Relaxed surfaces of H2CrC4Ti4Fe (P4mm)

Miller indices refer to the conventional cell with roughly a = 3.0 Å, c = 11.9 Å. A slab's termination, or an adsorbate's site, needn't be the most stable one. Unless it was free, the lattice is the bulk crystal's, which may come from another functional.

A (110) slab (24 C, 6 Cr, 6 Fe, 12 H and 24 Ti atoms, net moment 3.9 μB), relaxed in PBEsol with the first 26 atoms held:
72
Lattice="4.2897 0 0 0 11.7424 0 0 0 27.5692" pbc="T T F"
H 1.069 0.011 11.64
H 3.22 0.011 11.64
Cr 0 0.887 12.709
C 0 2.789 12.709
Ti 2.145 2.892 12.709
Ti 0 4.979 12.709
C 2.145 4.958 12.709
C 0 7.111 12.709
Ti 2.145 7.088 12.709
Ti 0 9.193 12.709
C 2.145 9.241 12.709
Fe 2.145 11.107 12.709
H 1.069 0.011 13.778
H 3.22 0.011 13.778
Cr 2.145 0.904 14.854
C 2.145 2.798 14.854
Ti 0 2.892 14.854
C 0 4.958 14.854
Ti 2.145 4.977 14.854
Ti 0 7.088 14.854
C 2.145 7.113 14.854
C 0 9.241 14.854
Ti 2.145 9.185 14.854
Fe 0 11.107 14.854
H 1.069 0.011 15.929
H 3.22 0.011 15.929
H 0.666 11.262 7.598
C 2.143 9.24 8.347
C 4.262 2.708 8.358
C 2.129 4.92 8.354
C 4.281 7.108 8.359
Ti 2.121 2.885 8.486
Ti 4.277 4.985 8.487
Ti 2.136 7.085 8.485
Ti 4.284 9.177 8.476
Fe 2.016 11.075 8.516
Cr 4.214 0.863 8.596
H 3.176 11.573 9.531
H 1.049 0.06 9.586
C 4.283 4.954 10.542
C 2.139 7.103 10.546
C 4.284 9.205 10.546
Cr 2.179 0.903 10.553
C 2.136 2.809 10.558
Ti 4.281 2.883 10.584
Ti 2.137 4.972 10.579
Ti 4.284 7.089 10.584
Ti 2.139 9.182 10.578
Fe 0.015 11.069 10.629
Cr 4.229 0.9 16.961
C 0.023 2.81 17.006
Ti 2.166 2.89 16.981
Ti 0.021 4.976 16.985
C 2.165 4.957 17.02
C 0.021 7.109 17.018
Ti 2.165 7.095 16.98
Ti 0.02 9.198 16.988
C 2.167 9.22 17.016
Fe 2.08 11.088 16.973
H 1.153 0.257 17.992
H 3.285 11.507 17.966
Cr 2.368 0.879 19.038
Fe 0.185 11.133 19.012
Ti 0.049 2.882 19.079
Ti 2.181 4.979 19.076
Ti 0.039 7.086 19.077
Ti 2.201 9.169 19.082
C 2.197 2.747 19.2
C 0.037 4.932 19.209
C 2.186 7.118 19.202
C 0.067 9.277 19.228
H 3.939 0.756 19.905

A (110) slab (24 C, 6 Cr, 6 Fe, 12 H and 24 Ti atoms, net moment 3.7 μB), relaxed in PBEsol with the first 24 atoms held:
72
Lattice="4.2897 0 0 0 11.7424 0 0 0 26.4936" pbc="T T F"
Cr 2.145 0.904 11.64
C 2.145 2.798 11.64
Ti 0 2.892 11.64
C 0 4.958 11.64
Ti 2.145 4.977 11.64
Ti 0 7.088 11.64
C 2.145 7.113 11.64
C 0 9.241 11.64
Ti 2.145 9.185 11.64
Fe 0 11.107 11.64
H 1.069 0.011 12.715
H 3.22 0.011 12.715
Cr 0 0.887 13.785
C 0 2.789 13.785
Ti 2.145 2.892 13.785
Ti 0 4.979 13.785
C 2.145 4.958 13.785
C 0 7.111 13.785
Ti 2.145 7.088 13.785
Ti 0 9.193 13.785
C 2.145 9.241 13.785
Fe 2.145 11.107 13.785
H 1.069 0.011 14.854
H 3.22 0.011 14.854
C 0 9.248 7.249
C 2.145 2.755 7.28
C 0 4.936 7.285
C 2.145 7.11 7.292
Ti 0 2.909 7.417
Ti 2.145 4.989 7.417
Ti 0 7.085 7.414
Ti 2.145 9.157 7.413
Cr 2.145 0.88 7.462
Fe 0 11.099 7.494
H 1.072 0.029 8.529
H 3.218 0.029 8.529
Cr 0 0.907 9.534
C 0 2.816 9.487
Ti 2.145 2.896 9.509
Ti 0 4.977 9.511
C 2.145 4.958 9.473
C 0 7.104 9.478
Ti 2.145 7.09 9.515
Ti 0 9.176 9.511
C 2.145 9.205 9.479
Fe 2.145 11.07 9.543
H 1.071 0.023 10.583
H 3.219 0.023 10.583
Cr 2.145 0.905 15.93
C 2.145 2.814 15.936
Ti 0 2.888 15.907
C 0 4.956 15.95
Ti 2.145 4.975 15.913
Ti 0 7.092 15.908
C 2.145 7.105 15.943
C 0 9.207 15.95
Ti 2.145 9.182 15.912
Fe 0 11.074 15.869
H 1.086 11.679 16.934
H 3.203 11.679 16.934
Cr 0 0.864 17.943
Ti 2.145 2.895 18.005
Ti 0 4.991 18.005
Ti 2.145 7.089 18.005
Ti 0 9.176 18.019
Fe 2.145 11.089 18.003
C 0 2.718 18.131
C 2.145 4.922 18.14
C 0 7.112 18.133
C 2.145 9.236 18.135
H 1.057 11.621 19.038
H 3.233 11.621 19.038

A (111) slab (40 C, 10 Cr, 10 Fe, 20 H and 40 Ti atoms, net moment 7.5 μB), relaxed in PBEsol with the first 44 atoms held:
120
Lattice="4.2897 0 0 0 23.8733 0 0 0 24.9762" pbc="T T F"
Ti 0 6.587 10.574
C 2.145 6.612 10.579
C 0 18.546 10.578
Ti 2.145 18.524 10.574
Ti 2.145 8.65 10.951
C 0 8.705 10.961
Ti 0 20.595 10.952
C 2.145 20.642 10.961
Fe 0 10.541 11.296
Fe 2.145 22.477 11.296
Cr 0 0.102 11.57
Cr 2.145 12.055 11.573
C 0 1.972 11.912
Ti 2.145 2.074 11.93
C 2.145 13.918 11.913
Ti 0 14.01 11.93
Ti 0 4.127 12.305
C 2.145 4.107 12.301
C 0 16.043 12.301
Ti 2.145 16.062 12.305
H 1.069 10.983 12.47
H 3.22 10.983 12.47
H 1.069 22.921 12.464
H 3.22 22.921 12.464
C 0 6.224 12.688
Ti 2.145 6.202 12.684
Ti 0 18.138 12.684
C 2.145 18.163 12.689
Ti 0 8.273 13.062
C 2.145 8.32 13.071
Ti 2.145 20.201 13.061
C 0 20.256 13.071
Fe 2.145 10.155 13.406
Fe 0 22.092 13.406
Cr 0 11.653 13.68
Cr 2.145 23.607 13.683
C 2.145 1.596 14.023
Ti 0 1.688 14.04
C 0 13.524 14.021
Ti 2.145 13.625 14.04
C 0 3.721 14.411
Ti 2.145 3.74 14.415
Ti 0 15.679 14.415
C 2.145 15.658 14.411
C 0 2.75 7.646
C 2.145 14.683 7.649
Cr 0 0.875 7.742
Cr 2.145 12.81 7.745
Ti 2.145 2.894 7.791
Ti 0 14.827 7.795
C 2.145 4.882 8.024
C 0 16.816 8.026
Ti 0 4.919 8.161
H 1.024 11.33 8.154
H 3.266 11.33 8.154
Ti 2.145 16.855 8.161
H 1.11 23.263 8.15
H 3.179 23.263 8.15
C 0 7.008 8.418
C 2.145 18.945 8.418
Ti 2.145 6.972 8.539
Ti 0 18.91 8.54
C 2.145 9.049 8.792
C 0 20.986 8.794
Ti 0 9.01 8.909
Ti 2.145 20.946 8.908
Fe 2.145 10.852 9.237
Fe 0 22.792 9.245
Cr 2.145 0.504 9.281
Cr 0 12.43 9.297
C 2.145 2.379 9.794
C 0 14.313 9.798
Ti 0 2.477 9.86
Ti 2.145 14.416 9.86
C 0 4.509 10.174
Ti 2.145 4.518 10.22
C 2.145 16.447 10.174
Ti 0 16.456 10.221
H 1.045 11.419 10.344
H 3.245 11.419 10.344
H 1.1 23.378 10.348
H 3.19 23.378 10.348
H 0.996 10.453 14.565
H 3.294 10.453 14.565
H 1.137 22.405 14.564
H 3.153 22.405 14.564
Ti 0 5.817 14.772
C 2.145 5.817 14.814
C 0 17.757 14.814
Ti 2.145 17.754 14.772
Ti 2.145 7.868 15.148
Ti 0 19.808 15.145
C 0 7.944 15.218
C 2.145 19.891 15.219
Cr 2.145 11.316 15.658
Cr 0 23.24 15.658
Fe 0 9.786 15.818
Fe 2.145 21.746 15.805
Ti 2.145 1.291 16.078
Ti 0 13.241 16.081
C 0 1.158 16.171
C 2.145 13.11 16.178
Ti 0 3.35 16.446
Ti 2.145 15.293 16.445
C 2.145 3.274 16.577
C 0 15.221 16.573
Ti 2.145 5.407 16.827
Ti 0 17.353 16.827
C 0 5.414 16.947
H 1.044 10.679 16.908
H 3.246 10.679 16.908
C 2.145 17.361 16.95
H 1.094 22.648 16.907
H 3.196 22.648 16.907
Fe 2.145 9.337 17.15
Fe 0 21.292 17.146
Ti 0 7.426 17.208
Ti 2.145 19.371 17.207
C 0 19.443 17.348
C 2.145 7.491 17.354

A (001) slab (8 C, 2 Cr, 2 Fe, 4 H and 8 Ti atoms, net moment 0.9 μB), relaxed in PBEsol with the first 8 atoms held:
24
Lattice="4.2897 0 0 0 4.2897 0 0 0 24.5582" pbc="T T F"
Ti 2.145 0 11.649
Ti 0 2.145 11.649
C 0 0 11.672
C 2.145 2.145 11.674
Ti 2.145 2.145 13.746
Ti 0 0 13.755
C 2.145 0 13.802
C 0 2.145 13.802
C 0 0 7.327
C 2.145 2.145 7.328
Ti 2.145 0 7.448
Ti 0 2.145 7.448
Ti 0 0 9.545
C 2.145 0 9.511
C 0 2.145 9.511
Ti 2.145 2.145 9.544
Fe 2.145 0 15.669
Fe 0 2.145 15.669
H 1.076 1.076 16.291
H 3.214 1.076 16.291
H 1.076 3.214 16.291
H 3.214 3.214 16.291
Cr 0 0 17.204
Cr 2.145 2.145 17.31

A (112) slab (24 C, 6 Cr, 6 Fe, 12 H and 24 Ti atoms, net moment 5.9 μB), relaxed in PBEsol with the first 33 atoms held:
72
Lattice="4.2897 0 0 0 12.5014 0 0 0 27.6338" pbc="T T F"
Cr 2.145 11.143 11.379
C 0 5.207 11.494
Ti 2.145 5.185 11.486
C 2.145 0.42 12.029
Ti 0 0.508 12.061
H 1.069 9.934 12.083
H 3.22 9.934 12.083
Ti 0 7.163 12.209
C 2.145 7.208 12.225
C 0 2.449 12.77
Ti 2.145 2.467 12.777
Fe 2.145 8.961 12.866
Cr 0 10.391 13.388
Ti 0 4.449 13.501
C 2.145 4.473 13.51
C 0 12.177 14.04
H 1.069 9.201 14.092
H 3.22 9.201 14.092
Ti 2.145 12.274 14.076
Ti 2.145 6.419 14.221
C 0 6.472 14.24
Ti 0 1.733 14.792
C 2.145 1.713 14.785
Fe 0 8.225 14.88
Cr 2.145 9.671 15.409
C 0 3.735 15.524
Ti 2.145 3.713 15.516
H 1.069 8.462 16.112
H 3.22 8.462 16.112
C 2.145 11.449 16.058
Ti 0 11.538 16.09
Ti 0 5.691 16.238
C 2.145 5.736 16.255
Cr 2.145 0.133 7.644
H 0.982 11.208 7.83
H 3.307 11.208 7.83
C 2.145 1.972 7.927
Ti 0 2.064 8.101
C 0 3.97 8.69
Ti 2.145 3.973 8.827
Fe 2.145 10.745 9.01
Cr 0 11.983 9.142
C 2.145 5.985 9.433
Ti 0 5.925 9.547
C 0 1.191 9.997
Ti 2.145 1.255 10.07
C 0 7.948 10.132
H 0.94 10.803 10.127
H 3.35 10.803 10.127
Ti 2.145 7.869 10.246
C 2.145 3.212 10.743
Ti 0 3.214 10.789
Fe 0 9.662 10.836
C 0 0.97 16.812
Ti 2.145 0.979 16.773
Fe 2.145 7.486 17.096
Cr 0 9.008 17.337
Ti 0 2.959 17.482
C 2.145 2.978 17.54
Ti 2.145 10.806 18.035
C 0 10.689 18.117
Ti 2.145 4.913 18.288
C 0 5.01 18.351
Fe 0 6.902 18.444
H 1.128 8.228 18.417
H 3.162 8.228 18.417
Ti 0 0.259 18.745
C 2.145 0.163 18.853
Ti 2.145 2.214 19.451
C 0 2.203 19.576
Ti 0 4.105 20.177
C 2.145 4.139 20.212
